Relaxed point defects in Sr2SmNbO6 (P21/c)

Each is one defect in a periodic cell, named by the atoms that it adds and removes. Nearby atoms may have rearranged, and its site needn't be the most stable one. Unless it was free, the lattice is the bulk crystal's, which may come from another functional.

One O vacancy (Nb8O47Sm8Sr16, charge +1, atomic moments summing to 0.4 μB), loosely relaxed in r2SCAN:
79
Lattice="-11.6908 0 -0.0017 -5.8056 5.9697 8.3245 5.8056 5.9697 -8.3245" pbc="T T T"
Sr -3.014 5.707 -6.282
Sr 2.783 5.691 -6.227
O -0.568 6.148 -6.086
O -4.758 4.39 -4.714
O -4.354 7.157 -4.725
O 1.085 4.332 -4.599
O 1.58 7.11 -4.538
Sm -8.779 2.984 -4.153
Sm -2.947 3.001 -4.174
Nb -0.031 5.962 -4.16
Sm -2.954 8.942 -4.175
Sm 2.894 8.955 -4.155
Nb -5.801 5.969 -4.064
O -7.463 4.886 -3.897
O -1.63 4.821 -3.751
O -6.928 7.606 -3.819
O -1.14 7.603 -3.725
O -5.235 5.739 -2.239
O 0.507 5.782 -2.22
Sr -0.099 3.247 -2.064
Sr -8.748 6.208 -2.107
Sr -5.934 9.247 -2.085
Sr -0.08 9.192 -2.095
Sr -5.894 3.162 -1.998
Sr -2.772 6.233 -2.014
O -9.338 2.814 -1.928
O -3.438 2.79 -1.923
O -9.331 8.729 -1.932
O -3.489 8.75 -1.937
O -7.636 4.602 -0.508
O -7.672 10.587 -0.462
O -7.185 1.809 -0.375
O -1.806 4.616 -0.397
O -7.16 7.791 -0.441
O -1.313 7.809 -0.4
O -1.824 10.603 -0.417
O -1.301 1.826 -0.321
Nb -8.768 2.996 0.002
Nb -2.926 2.976 0.02
Sm -11.675 5.98 0.018
Sm -5.857 5.966 0.024
Nb -8.759 8.941 -0.006
Nb -2.925 8.951 -0.001
Sm -5.855 11.919 0.006
O -4.029 1.334 0.442
O -9.894 1.363 0.442
O -4.545 4.113 0.376
O -10.344 4.166 0.417
O -4.012 7.295 0.428
O -10.362 10.108 0.392
O -4.525 10.097 0.402
O -9.856 7.311 0.461
O -8.195 3.202 1.921
O -2.388 3.178 1.945
O -8.186 9.134 1.917
O -2.382 9.135 1.928
Sr -5.764 2.711 2.084
Sr -11.622 2.793 2.064
Sr -8.84 5.721 2.122
Sr -2.985 5.71 2.093
Sr -11.617 8.692 2.053
Sr -5.749 8.696 2.085
O -12.243 6.165 2.246
O -6.385 6.163 2.234
O -4.739 4.328 3.732
O -10.564 4.352 3.732
O -4.23 7.12 3.78
O -10.088 7.15 3.768
Nb -11.679 5.986 4.167
Nb -5.839 5.968 4.154
O -13.272 4.82 4.563
O -7.438 4.814 4.557
O -12.776 7.621 4.637
O -6.939 7.608 4.607
O -11.119 5.806 6.1
O -5.273 5.775 6.11
Sr -14.502 6.241 6.228
Sr -8.682 6.224 6.238
Sm -5.782 5.967 8.263

One Sm vacancy (Nb8O48Sm7Sr16, charge -3), loosely relaxed in r2SCAN:
79
Lattice="-11.6908 0 -0.0017 -5.8056 5.9697 8.3245 5.8056 5.9697 -8.3245" pbc="T T T"
Sr -3.22 5.631 -6.355
Sr 2.964 5.709 -6.372
O -0.656 6.162 -6.091
O -6.402 6.103 -5.996
O -4.776 4.288 -4.583
O 1.066 4.321 -4.598
O -4.226 7.089 -4.557
O 1.608 7.092 -4.622
Sm -2.942 2.986 -4.163
Sm 2.903 2.985 -4.162
Nb -5.876 5.979 -4.161
Nb -0.029 5.991 -4.179
O -7.452 4.792 -3.702
O -1.615 4.818 -3.749
O -1.07 7.647 -3.689
O -6.986 7.59 -3.64
O -5.25 5.748 -2.21
O 0.534 5.743 -2.237
Sr -0.036 3.197 -2.065
Sr -5.919 3.269 -2.097
Sr -8.72 6.235 -2.081
Sr -2.852 6.235 -2.105
Sr -5.934 9.23 -2.069
O -9.292 2.785 -1.942
O -3.48 2.822 -1.927
O -3.521 8.686 -1.941
O -9.352 8.778 -1.948
Sr -0.078 9.503 -1.769
O -7.667 4.664 -0.48
O -7.068 1.898 -0.383
O -1.321 1.954 -0.37
O -1.879 4.711 -0.395
O -7.146 7.81 -0.443
O -1.307 7.832 -0.352
O -7.682 10.61 -0.428
O -1.987 10.572 -0.419
Sm -5.845 0.001 -0.001
Nb -8.736 2.979 0.012
Nb -2.897 2.999 0.004
Sm -5.846 5.969 -0.001
Sm 0.001 5.97 0
Nb -8.794 8.941 -0.005
Nb -2.954 8.961 -0.014
O -10.384 4.107 0.35
O -4.006 1.328 0.428
O -9.703 1.368 0.418
O -4.546 4.129 0.44
O -9.812 7.229 0.394
O -10.37 9.987 0.368
O -4.623 10.041 0.38
O -4.024 7.275 0.473
Sr -11.612 2.435 1.769
O -2.338 3.163 1.946
O -8.168 3.255 1.938
O -8.21 9.117 1.925
O -2.4 9.153 1.939
Sr -5.756 2.71 2.066
Sr -8.839 5.705 2.104
Sr -2.971 5.706 2.076
Sr -11.655 8.744 2.063
Sr -5.771 8.67 2.096
O -12.225 6.197 2.236
O -6.442 6.192 2.207
O -4.703 4.351 3.636
O -10.619 4.294 3.686
O -10.075 7.123 3.747
O -4.239 7.149 3.697
Sm -8.748 2.985 4.161
Sm -2.902 2.986 4.162
Nb -11.661 5.95 4.178
Nb -5.814 5.962 4.157
O -13.298 4.849 4.621
O -7.464 4.851 4.554
O -12.756 7.619 4.595
O -6.914 7.652 4.582
O -5.287 5.835 5.992
O -11.034 5.778 6.089
Sr -14.653 6.23 6.373
Sr -8.47 6.309 6.354

One Nb vacancy (Nb7O48Sm8Sr16, charge -5), loosely relaxed in r2SCAN:
79
Lattice="-11.6908 0 -0.0017 -5.8056 5.9697 8.3245 5.8056 5.9697 -8.3245" pbc="T T T"
O -6.209 5.936 -6.411
O -0.698 6.123 -6.07
Sr -3.401 5.628 -6.036
Sr 3.162 5.755 -6.044
O 1.56 7.118 -4.672
O 0.967 4.27 -4.613
O -4.574 4.021 -4.515
O -3.999 7.229 -4.438
Nb -0.018 5.97 -4.163
O -7.727 4.71 -3.892
O -7.153 7.92 -3.811
O -1.594 4.82 -3.655
O -1.003 7.671 -3.714
Sr -5.884 3.671 -2.513
O 0.663 5.816 -2.257
Sr -3.201 6.182 -2.287
Sr -8.324 6.308 -2.292
Sr -5.832 8.944 -2.113
Sr -0.1 3.382 -1.977
Sr -0.109 9.212 -1.998
O -9.408 2.695 -1.906
O -3.463 2.862 -1.929
O -5.52 5.999 -1.917
O -9.384 8.674 -1.907
O -3.376 8.744 -1.935
O -7.657 10.551 -0.55
O -1.336 1.85 -0.455
O -1.809 10.593 -0.461
O -7.123 1.882 -0.405
O -7.774 4.67 -0.45
O -1.841 4.684 -0.384
O -7.157 7.817 -0.319
O -1.266 7.85 -0.286
Sm -11.639 6.008 -0.051
Nb -8.767 2.985 -0.001
Nb -2.921 2.985 -0.001
Nb -8.766 8.954 -0.002
Nb -2.921 8.954 -0.002
Sm -5.893 11.901 0.047
Sm -5.905 5.885 0.173
O -10.375 10.093 0.313
O -4.575 10.06 0.284
O -9.76 1.299 0.447
O -4.002 1.287 0.384
O -10.411 4.089 0.402
O -4.506 4.119 0.455
O -4.032 7.315 0.458
O -9.875 7.358 0.547
O -2.378 3.109 1.928
O -8.126 3.275 1.904
O -8.147 9.234 1.903
O -2.468 9.163 1.932
Sr -5.744 2.589 1.978
Sr -2.855 5.694 2.019
Sr -5.732 8.696 1.994
Sr -9.013 5.651 2.062
Sr -11.7 8.973 2.111
O -12.073 6.255 2.213
O -6.707 6.364 2.378
Sr -11.648 2.296 2.508
O -4.893 4.349 3.425
O -4.274 7.074 3.541
O -10.613 4.282 3.763
O -9.914 6.949 3.973
Sm -8.65 3.019 4.125
Sm -8.607 8.847 4.126
Sm -3.042 3.094 4.196
Nb -11.669 5.97 4.16
Nb -5.825 5.97 4.162
Sm -2.998 8.921 4.199
O -13.423 4.991 4.349
O -12.727 7.656 4.558
O -7.374 4.865 4.783
O -6.757 7.59 4.901
O -4.943 5.576 5.946
O -11.266 5.687 6.108
Sr -8.794 6.246 6.305
Sr -14.327 6.288 6.26
Sm -5.744 6.054 8.152

One Nb vacancy (Nb7O48Sm8Sr16, charge -4, atomic moments summing to 0.9 μB), loosely relaxed in r2SCAN:
79
Lattice="-11.6908 0 -0.0017 -5.8056 5.9697 8.3245 5.8056 5.9697 -8.3245" pbc="T T T"
Sm -0.091 5.94 -8.277
O -6.208 5.939 -6.37
Sr 3.115 5.76 -6.072
O -0.699 6.126 -6.068
Sr -3.364 5.62 -6.047
O 1.559 7.121 -4.665
O 0.987 4.279 -4.617
O -4.586 4.037 -4.51
O -4.03 7.227 -4.427
Nb -0.018 5.97 -4.163
O -7.697 4.712 -3.906
O -7.139 7.903 -3.818
O -1.593 4.818 -3.663
O -1.021 7.662 -3.711
Sr -5.874 3.605 -2.475
O 0.664 5.814 -2.259
Sr -3.154 6.177 -2.259
Sr -8.359 6.32 -2.282
Sr -5.841 8.983 -2.12
Sr -0.099 3.37 -1.982
O -5.521 5.994 -1.958
Sr -0.107 9.199 -1.995
O -9.398 2.706 -1.913
O -3.461 2.851 -1.926
O -9.382 8.69 -1.909
O -3.377 8.744 -1.935
O -7.768 4.67 -0.456
O -7.661 10.558 -0.536
O -1.801 10.595 -0.451
O -1.329 1.839 -0.434
O -7.124 1.887 -0.411
O -1.84 4.679 -0.392
O -7.155 7.819 -0.335
O -1.272 7.841 -0.282
Sm -11.636 6 -0.052
Nb -8.767 2.985 -0.001
Nb -2.921 2.985 0
Nb -8.766 8.954 -0.002
Nb -2.921 8.953 -0.002
Sm -5.914 5.901 0.162
O -10.377 10.091 0.332
O -4.567 10.07 0.281
O -4.001 1.29 0.391
O -10.411 4.082 0.409
O -4.513 4.129 0.436
O -4.04 7.313 0.449
O -9.767 1.299 0.453
O -9.872 7.353 0.534
O -2.379 3.119 1.925
O -8.136 3.263 1.909
O -8.149 9.219 1.905
O -2.467 9.163 1.933
Sr -5.743 2.6 1.982
Sr -2.855 5.699 2.021
Sr -5.733 8.71 1.991
Sr -9.002 5.656 2.063
Sr -11.693 8.932 2.119
O -12.073 6.243 2.212
O -6.667 6.346 2.352
Sr -11.657 2.361 2.469
O -4.875 4.359 3.449
O -4.266 7.085 3.575
O -10.607 4.281 3.769
O -9.922 6.954 3.964
Sm -8.651 3.023 4.137
Sm -8.62 8.851 4.128
Sm -3.027 3.089 4.194
Nb -11.669 5.97 4.16
Nb -5.825 5.97 4.162
Sm -2.998 8.916 4.187
O -13.416 4.985 4.357
O -12.734 7.657 4.551
O -7.384 4.854 4.749
O -6.775 7.581 4.879
O -4.984 5.596 5.975
O -11.266 5.698 6.109
Sr -8.794 6.24 6.302
Sr -14.338 6.282 6.257
Sm -5.735 6.036 8.162

One interstitial O atom (Nb8O49Sm8Sr16, charge -1, atomic moments summing to 0.9 μB), loosely relaxed in r2SCAN:
81
Lattice="-11.6908 0 -0.0017 -5.8056 5.9697 8.3245 5.8056 5.9697 -8.3245" pbc="T T T"
Sr -2.999 5.881 -6.263
Sr 2.879 5.692 -6.197
O -0.496 6.102 -6.088
O -6.345 6.19 -6.1
O 1.077 4.314 -4.557
O -4.798 4.299 -4.54
O 1.65 7.105 -4.514
O -4.252 7.082 -4.419
Sm -2.892 3.054 -4.153
Sm -2.927 8.951 -4.157
Sm -8.789 2.991 -4.098
Nb -5.857 5.975 -4.134
Nb -0.003 5.984 -4.141
O -7.532 4.887 -3.912
O -1.626 4.894 -3.728
O -6.96 7.647 -3.727
O -1.037 7.664 -3.746
Sr -5.842 3.188 -2.156
O -5.358 5.762 -2.207
O 0.567 5.792 -2.215
Sr -8.719 6.338 -2.218
Sr -0.069 9.214 -2.057
Sr -0.031 3.241 -2.019
Sr -2.923 6.209 -2.024
Sr -5.908 9.172 -2.039
O -9.334 2.727 -1.927
O -3.414 2.833 -1.903
O -3.46 8.716 -1.936
O -9.316 8.834 -1.936
O -7.659 4.521 -1.031
O -7.099 1.805 -0.451
O -1.839 10.571 -0.467
O -1.296 1.835 -0.38
O -1.771 4.637 -0.416
O -7.203 7.769 -0.407
O -1.301 7.782 -0.378
O -7.625 10.59 -0.421
Nb -8.671 2.988 0.025
Nb -2.885 2.997 0.036
Sm -5.95 5.874 0.042
Sm -11.635 5.962 0.014
Nb -2.917 8.924 0.001
Nb -8.759 8.981 0.013
Sm 0.002 11.927 -0.008
O -9.877 1.276 0.212
O -10.263 4.148 0.42
O -4.462 4.158 0.423
O -4.047 7.28 0.385
O -10.387 10.085 0.387
O -4.514 10.082 0.369
O -3.978 1.354 0.484
O -9.868 7.348 0.482
O -7.42 4.269 1.025
O -2.266 3.222 1.941
O -2.389 9.094 1.932
O -8.201 9.175 1.938
O -8.467 2.422 2.01
Sr -2.955 5.761 2.045
Sr -11.499 2.702 2.053
Sr -5.821 2.686 2.067
Sr -11.61 8.702 2.106
Sr -5.745 8.768 2.057
Sr -8.846 5.858 2.211
O -12.175 6.172 2.249
O -6.358 6.408 2.269
O -4.74 4.35 3.64
O -10.53 4.359 3.686
O -4.16 7.096 3.799
O -10.07 7.194 3.875
Sm -2.894 3.037 4.131
Nb -5.801 6.006 4.125
Nb -11.666 5.966 4.194
O -7.458 4.867 4.421
O -13.247 4.835 4.611
O -12.757 7.612 4.587
O -6.903 7.649 4.666
O -11.041 5.748 6.096
O -5.319 5.73 6.065
Sr -8.604 6.272 6.209
Sr -14.561 6.241 6.294
Sm -11.598 5.973 8.31

One interstitial Sr atom (Nb8O48Sm8Sr17, charge +3, atomic moments summing to 0.9 μB), loosely relaxed in r2SCAN:
81
Lattice="-11.6908 0 -0.0017 -5.8056 5.9697 8.3245 5.8056 5.9697 -8.3245" pbc="T T T"
Sr 2.896 5.554 -6.277
Sr -2.881 5.791 -6.292
O -0.222 5.85 -6.167
O -6.446 6.199 -6.119
O -4.732 4.392 -4.725
O -4.215 7.089 -4.582
O 1.089 4.182 -4.414
O 1.815 6.917 -4.393
Sm -2.99 3.073 -4.159
Nb -5.842 5.97 -4.208
O -0.975 7.671 -4.155
Nb 0.045 5.896 -4.141
Sm -2.965 8.911 -4.093
Sm -8.691 8.975 -4.097
O -7.43 4.809 -3.782
O -1.619 4.872 -3.805
O -6.872 7.663 -3.752
O -5.299 5.746 -2.263
O 0.454 5.861 -2.224
Sr -0.057 9.185 -2.205
Sr 0.016 3.275 -2.138
Sr -8.729 6.215 -2.099
Sr -2.88 6.204 -2.117
Sr -5.92 9.207 -2.065
O -3.535 2.855 -1.957
O -9.335 8.805 -1.952
O -9.184 2.807 -1.932
Sr -5.984 3.325 -1.853
O -3.526 8.669 -1.949
O -1.258 1.933 -0.481
O -1.327 7.813 -0.549
O -1.819 10.573 -0.476
O -1.931 4.704 -0.38
O -7.202 7.826 -0.438
O -7.653 10.626 -0.45
O -7.715 4.692 -0.202
Nb -2.857 3.009 -0.119
Sm -5.776 6.145 -0.106
Sm -0.047 0.012 0.005
Nb -8.944 3.016 -0.018
Sm -0.059 6.026 -0.005
Nb -2.911 8.933 -0.048
Nb -8.785 9.008 -0.032
O -7.126 1.99 0.149
O -10.625 4.045 0.091
O -3.848 1.163 0.2
O -9.85 1.294 0.335
O -4.53 10.056 0.284
O -10.332 10.198 0.342
O -4.637 4.038 0.414
O -9.957 7.393 0.391
O -3.946 7.277 0.454
O -2.5 3.024 1.908
O -8.263 9.073 1.914
O -2.337 9.106 1.898
O -8.975 3.417 2.013
Sr -6.699 3.998 1.988
Sr -11.562 8.817 1.973
Sr -4.874 2.091 2.091
Sr -11.607 2.738 2.081
Sr -3.056 5.617 2.069
Sr -8.892 6.091 2.117
Sr -5.79 8.845 2.061
O -6.319 6.309 2.188
O -12.243 6.179 2.27
O -4.774 4.281 3.634
O -10.188 7.252 3.781
O -10.581 4.409 3.935
O -4.129 7.052 3.866
Sm -14.511 8.932 4.129
Nb -11.794 6.13 4.181
Nb -5.793 6.077 4.19
O -7.43 4.832 4.323
O -13.322 4.892 4.543
O -6.943 7.628 4.582
O -12.782 7.601 4.922
O -11.008 5.621 5.994
O -5.362 5.745 6.071
Sr -8.624 6.233 6.196
Sr -14.642 6.178 6.272
Sm -11.627 5.965 8.214

One interstitial Sm atom (Nb8O48Sm9Sr16, charge +3), loosely relaxed in r2SCAN:
81
Lattice="-11.6908 0 -0.0017 -5.8056 5.9697 8.3245 5.8056 5.9697 -8.3245" pbc="T T T"
Sr -2.96 5.786 -6.299
Sr 2.906 5.592 -6.248
O -0.355 5.879 -6.087
O -6.429 6.172 -6.145
O -4.719 4.394 -4.72
O -4.263 7.14 -4.639
O 1.068 4.171 -4.425
O 1.752 6.921 -4.377
Sm -2.997 3.043 -4.17
Nb -5.845 5.976 -4.224
Nb 0.002 5.861 -4.082
Sm -3.015 8.949 -4.12
Sm -8.747 8.967 -4.082
O -1.07 7.563 -3.885
O -7.434 4.828 -3.801
O -6.915 7.649 -3.769
O -1.597 4.773 -3.697
O -5.234 5.743 -2.312
O 0.51 5.754 -2.172
Sr -0.087 9.176 -2.167
Sr -5.929 9.286 -2.158
Sr 0.031 3.277 -2.076
Sr -8.739 6.191 -2.093
Sr -2.812 6.239 -2.122
O -3.533 2.844 -1.929
O -9.168 2.917 -1.938
Sr -5.974 3.281 -1.935
O -3.54 8.7 -1.939
O -9.383 8.755 -1.941
O -1.305 7.837 -0.51
O -7.18 7.906 -0.492
O -7.716 10.645 -0.456
O -1.839 10.6 -0.542
O -1.267 1.943 -0.44
O -1.942 4.692 -0.317
O -7.588 4.715 -0.162
Sm -5.745 6.277 -0.241
O -7.127 1.907 -0.137
Nb -2.875 2.983 -0.084
Nb -8.857 2.98 -0.014
Sm -0.067 6.033 0.005
Nb -8.809 9.003 -0.026
Nb -2.912 8.955 -0.042
O -3.88 1.166 0.241
O -9.89 1.346 0.308
O -10.427 4.152 0.341
O -4.531 10.049 0.333
O -10.38 10.173 0.34
O -3.886 7.264 0.441
O -9.939 7.38 0.418
O -4.703 4.057 0.459
O -2.562 2.993 1.93
Sm -6.534 4.252 1.919
O -8.271 9.147 1.911
O -2.319 9.166 1.884
O -8.466 3.17 1.978
Sr -11.573 8.772 2.02
Sr -4.984 2.033 2.116
Sr -11.661 2.746 2.093
Sr -2.999 5.631 2.077
Sr -9.129 5.858 2.101
O -6.349 6.378 2.143
Sr -5.824 8.87 2.073
O -12.209 6.207 2.249
O -4.817 4.275 3.547
O -10.619 4.356 3.756
O -4.153 7.06 3.827
O -10.114 7.179 3.837
Sm -14.507 8.941 4.105
O -7.401 4.844 4.201
Nb -11.728 6.023 4.184
Nb -5.793 6.13 4.257
O -13.333 4.857 4.534
O -6.921 7.634 4.656
O -12.786 7.598 4.755
O -11.123 5.745 6.081
O -5.279 5.719 6.056
Sr -8.744 6.241 6.2
Sr -14.526 6.254 6.251
Sm -11.663 5.922 8.246
Sm -5.865 5.965 8.313

One interstitial Sm atom (Nb8O48Sm9Sr16, charge +2, atomic moments summing to 0.9 μB), loosely relaxed in r2SCAN:
81
Lattice="-11.6908 0 -0.0017 -5.8056 5.9697 8.3245 5.8056 5.9697 -8.3245" pbc="T T T"
Sr 2.911 5.59 -6.262
Sr -2.962 5.764 -6.301
O -0.355 5.853 -6.094
O -6.435 6.194 -6.133
O -4.738 4.384 -4.733
O -4.247 7.118 -4.631
O 1.069 4.155 -4.424
O 1.76 6.899 -4.393
Sm -2.993 3.031 -4.164
Nb -5.843 5.967 -4.225
Nb 0.005 5.848 -4.084
Sm -8.735 8.949 -4.085
Sm -3.006 8.947 -4.117
O -1.05 7.56 -3.898
O -7.436 4.821 -3.798
O -6.899 7.639 -3.751
O -1.61 4.787 -3.713
O -5.233 5.733 -2.307
O 0.515 5.716 -2.181
Sr -5.916 9.283 -2.162
Sr -0.095 9.266 -2.209
Sr 0.046 3.202 -2.102
Sr -8.738 6.185 -2.097
Sr -2.82 6.24 -2.129
O -9.15 2.897 -1.933
O -3.544 2.856 -1.921
Sr -5.977 3.283 -1.927
O -3.537 8.693 -1.937
O -9.403 8.754 -1.947
O -7.188 7.911 -0.517
O -1.291 7.853 -0.531
O -7.719 10.649 -0.462
O -1.856 10.613 -0.508
O -1.274 1.959 -0.415
O -1.96 4.707 -0.312
O -7.578 4.708 -0.179
Sm -5.753 6.278 -0.23
O -7.104 1.914 -0.102
Nb -2.888 2.99 -0.073
Nb -8.824 2.992 -0.002
Sm -0.07 6.027 -0.014
Nb -2.904 8.948 -0.043
Nb -8.814 9.002 -0.042
O -3.89 1.179 0.253
O -9.872 1.352 0.332
O -10.419 4.158 0.325
O -4.536 10.039 0.327
O -10.383 10.172 0.333
O -3.878 7.259 0.444
O -9.936 7.371 0.404
O -4.7 4.071 0.492
O -2.547 2.998 1.936
O -8.296 9.153 1.899
O -2.309 9.159 1.882
O -8.475 3.217 1.987
Sm -6.513 4.312 2.015
Sr -11.567 8.76 2.004
Sr -5.026 2.039 2.123
Sr -11.641 2.742 2.082
Sr -2.979 5.621 2.083
Sr -9.141 5.86 2.1
O -6.403 6.46 2.088
Sr -5.846 8.88 2.08
O -12.194 6.196 2.243
O -4.791 4.195 3.603
O -10.632 4.34 3.764
O -4.088 7.025 3.818
O -10.128 7.18 3.826
Sm -14.508 8.916 4.099
Nb -11.728 6.015 4.192
Nb -5.8 6.144 4.188
O -7.444 4.831 4.267
O -13.328 4.85 4.541
O -6.986 7.661 4.637
O -12.774 7.593 4.765
O -11.093 5.744 6.077
O -5.314 5.809 6.102
Sr -14.583 6.241 6.23
Sr -8.694 6.252 6.187
Sm -11.656 5.918 8.235
Sm -5.855 5.976 8.297

One interstitial Nb atom (Nb9O48Sm8Sr16, charge +5), loosely relaxed in r2SCAN:
81
Lattice="-11.6908 0 -0.0017 -5.8056 5.9697 8.3245 5.8056 5.9697 -8.3245" pbc="T T T"
Sr 2.819 5.618 -6.253
Sr -2.975 5.679 -6.301
O -6.524 6.243 -6.153
O -0.415 5.793 -6.059
O -4.738 4.417 -4.868
O -4.304 7.214 -4.758
O 1.071 4.137 -4.409
O 1.673 6.926 -4.415
Nb -5.833 5.955 -4.295
Sm -3.059 3.057 -4.147
Nb -0.001 5.806 -4.073
Sm -8.732 8.851 -4.109
Sm -2.94 8.932 -4.138
O -7.4 4.809 -3.774
O -1.074 7.503 -3.812
O -1.595 4.71 -3.694
O -6.932 7.631 -3.731
O -5.076 5.672 -2.445
Sr 0.039 3.188 -2.173
Sr -5.894 9.343 -2.245
O 0.495 5.648 -2.148
Sr -8.771 6.163 -2.07
Sr -2.685 6.193 -2.107
Sr -5.986 3.263 -1.984
O -9.414 8.823 -1.98
Sr -0.13 9.136 -2.029
O -3.544 2.878 -1.875
O -3.516 8.616 -1.936
O -9.109 3.014 -1.842
O -7.19 7.981 -0.575
Sm -5.648 6.482 -0.535
O -1.835 10.586 -0.51
O -1.238 1.944 -0.422
O -1.322 7.769 -0.384
O -7.79 10.692 -0.368
O -1.981 4.677 -0.228
O -7.086 1.942 -0.11
Nb -2.825 2.9 -0.054
O -7.42 4.852 -0.149
Sm -5.889 11.871 -0.054
Nb -8.797 2.941 0.03
Sm -0.033 5.932 0.029
Nb -2.921 8.947 -0.011
Nb -8.831 8.991 -0.048
Sm -0.068 11.91 0.034
O -3.969 1.249 0.307
O -9.941 7.343 0.329
O -10.433 10.144 0.304
O -4.521 10.083 0.313
O -9.86 1.414 0.423
O -4.875 4.26 0.479
O -10.206 4.192 0.609
O -3.986 7.346 0.579
Nb -6.39 4.576 1.603
O -2.711 3.07 1.934
O -8.339 9.047 1.904
O -2.337 9.181 1.908
O -7.848 3.373 2.028
O -6.555 6.383 2.033
Sr -11.609 8.724 1.96
Sr -2.97 5.67 2.077
Sr -5.845 8.866 2.068
Sr -5.333 2.069 2.171
Sr -11.689 2.79 2.162
Sr -9.128 5.945 2.165
O -12.177 6.178 2.254
O -5.161 4.365 3.224
O -10.567 4.361 3.815
O -4.232 7.025 3.839
O -10.181 7.207 3.905
Sm -14.514 8.922 4.092
Nb -11.757 6.016 4.182
Nb -5.891 6.084 4.326
O -13.362 4.804 4.461
O -7.483 4.911 4.488
O -6.971 7.642 4.572
O -12.859 7.548 4.77
O -5.276 5.736 6.076
O -11.217 5.761 6.105
Sr -14.521 6.169 6.202
Sr -8.829 6.194 6.213

One interstitial Nb atom (Nb9O48Sm8Sr16, charge +4, atomic moments summing to 0.9 μB), loosely relaxed in r2SCAN:
81
Lattice="-11.6908 0 -0.0017 -5.8056 5.9697 8.3245 5.8056 5.9697 -8.3245" pbc="T T T"
Sm 5.766 5.97 -8.309
Sr -2.999 5.666 -6.282
Sr 2.842 5.648 -6.247
O -6.483 6.226 -6.153
O -0.447 5.749 -6.053
O -4.75 4.401 -4.782
O -4.306 7.209 -4.7
O 1.05 4.118 -4.407
O 1.657 6.924 -4.412
Nb -5.851 5.975 -4.275
Sm -3.038 3.022 -4.145
Nb -0.011 5.773 -4.059
Sm -8.805 8.92 -4.133
O -7.427 4.828 -3.782
O -1.079 7.495 -3.847
O -6.99 7.645 -3.774
O -1.616 4.711 -3.65
O -5.146 5.748 -2.396
Sr -5.864 9.305 -2.287
O 0.51 5.639 -2.153
Sr 0.02 3.168 -2.133
Sr -8.776 6.206 -2.109
Sr -2.749 6.227 -2.1
Sr -0.183 9.177 -2.05
Sr -5.988 3.292 -1.986
O -3.438 8.714 -1.964
O -9.457 8.841 -1.975
O -3.563 2.822 -1.891
O -9.128 2.955 -1.852
O -7.213 8.028 -0.602
Sm -5.755 6.47 -0.456
O -1.829 10.612 -0.453
O -1.288 1.908 -0.431
O -1.323 7.784 -0.386
O -7.822 10.722 -0.358
O -1.965 4.659 -0.28
O -7.458 4.793 -0.243
O -7.094 1.925 -0.113
Nb -8.858 9.019 -0.06
Nb -2.872 2.905 -0.044
Nb -8.795 2.97 0.035
Sm -0.043 5.947 0.019
Nb -2.924 8.962 -0.012
Sm -5.887 11.867 -0.049
O -9.94 7.351 0.329
O -4.539 10.064 0.317
O -3.998 1.255 0.375
O -4.761 4.155 0.414
O -10.445 10.153 0.361
O -9.861 1.435 0.476
O -3.977 7.327 0.509
O -10.255 4.197 0.555
Nb -6.282 4.54 1.513
O -2.609 3.083 1.931
O -8.337 9.048 1.904
O -2.353 9.174 1.915
O -7.914 3.448 1.98
Sr -11.613 8.723 1.99
Sr -2.962 5.688 2.063
Sr -9.071 5.922 2.106
O -6.512 6.348 2.131
Sr -5.853 8.847 2.08
Sr -5.465 2.055 2.244
Sr -11.702 2.794 2.15
O -12.193 6.171 2.246
O -5.034 4.366 3.264
O -10.555 4.357 3.788
O -4.198 7.043 3.845
O -10.142 7.17 3.863
Sm -8.718 2.984 4.128
Sm -14.518 8.926 4.106
Nb -11.727 6.011 4.167
Nb -5.851 6.051 4.3
O -13.336 4.805 4.473
O -7.4 4.84 4.61
O -6.96 7.609 4.583
O -12.807 7.576 4.729
O -11.207 5.745 6.1
O -5.213 5.751 6.08
Sr -14.482 6.216 6.197
Sr -8.798 6.176 6.222

O in place of one Sr atom (Nb8O49Sm8Sr15, charge -2), loosely relaxed in r2SCAN:
80
Lattice="-11.6908 0 -0.0017 -5.8056 5.9697 8.3245 5.8056 5.9697 -8.3245" pbc="T T T"
Sm -5.881 5.963 -8.292
Sm -0.071 5.998 -8.272
Sr -3.002 5.677 -6.268
Sr 2.83 5.728 -6.187
O -6.435 6.227 -6.071
O -0.639 6.214 -6.104
O -4.613 4.368 -4.698
O 1.439 7.219 -4.732
O 1.097 4.39 -4.626
O -4.146 7.002 -4.531
Nb -5.801 5.869 -4.182
Nb -0.017 6.015 -4.155
Sm -3 8.906 -4.171
Sm 2.84 2.998 -4.07
O -7.089 4.334 -4.045
Sm -8.816 8.824 -4.044
O -6.588 7.932 -3.856
O -1.64 4.834 -3.826
O -1.13 7.679 -3.733
O -7.597 6.845 -3.601
O -5.278 5.726 -2.267
O 0.33 5.83 -2.244
Sr -5.922 3.151 -2.083
Sr -2.823 6.206 -2.096
Sr -0.139 9.245 -2.079
Sr -0.142 3.306 -2.033
O -9.456 2.694 -1.906
O -3.429 2.845 -1.913
O -3.481 8.753 -1.923
O -9.38 8.988 -1.851
Sr -5.896 9.326 -1.922
O -7.234 1.771 -0.45
O -7.594 4.467 -0.437
O -1.303 7.842 -0.36
O -7.686 10.642 -0.366
O -1.867 10.613 -0.384
O -1.304 1.876 -0.337
O -1.801 4.661 -0.339
O -7.085 7.941 -0.26
Sm -5.973 5.981 -0.109
Nb -8.795 2.984 -0.029
Nb -2.937 3.017 0.044
Sm -11.59 6.042 -0.018
Nb -8.79 8.922 0.029
Nb -2.946 8.925 0.023
O -4.577 10.081 0.35
O -4.006 1.345 0.42
O -10.387 4.153 0.386
O -4.537 4.167 0.4
O -4.046 7.269 0.384
O -9.905 1.334 0.48
O -10.386 10.124 0.505
O -9.873 7.379 0.621
O -8.274 3.161 1.932
Sr -11.648 2.749 2.029
O -2.424 3.159 1.99
Sr -5.756 8.667 2.049
O -2.5 9.084 1.951
O -8.156 9.169 1.958
Sr -5.81 2.785 2.101
Sr -3.004 5.686 2.073
Sr -8.859 5.68 2.163
O -6.395 6.097 2.211
O -12.25 6.174 2.248
Sr -11.708 8.764 2.188
O -10.601 4.323 3.708
O -4.245 7.094 3.732
O -4.73 4.298 3.803
O -10.121 7.141 3.832
Nb -5.836 5.955 4.15
Sm -8.71 8.948 4.135
Nb -11.734 5.944 4.179
O -7.49 4.845 4.524
O -13.278 4.749 4.597
O -6.891 7.624 4.608
O -12.896 7.483 4.683
O -11.104 5.797 6.115
O -5.345 5.77 6.104
Sr -14.557 6.136 6.263
Sr -8.675 6.253 6.267
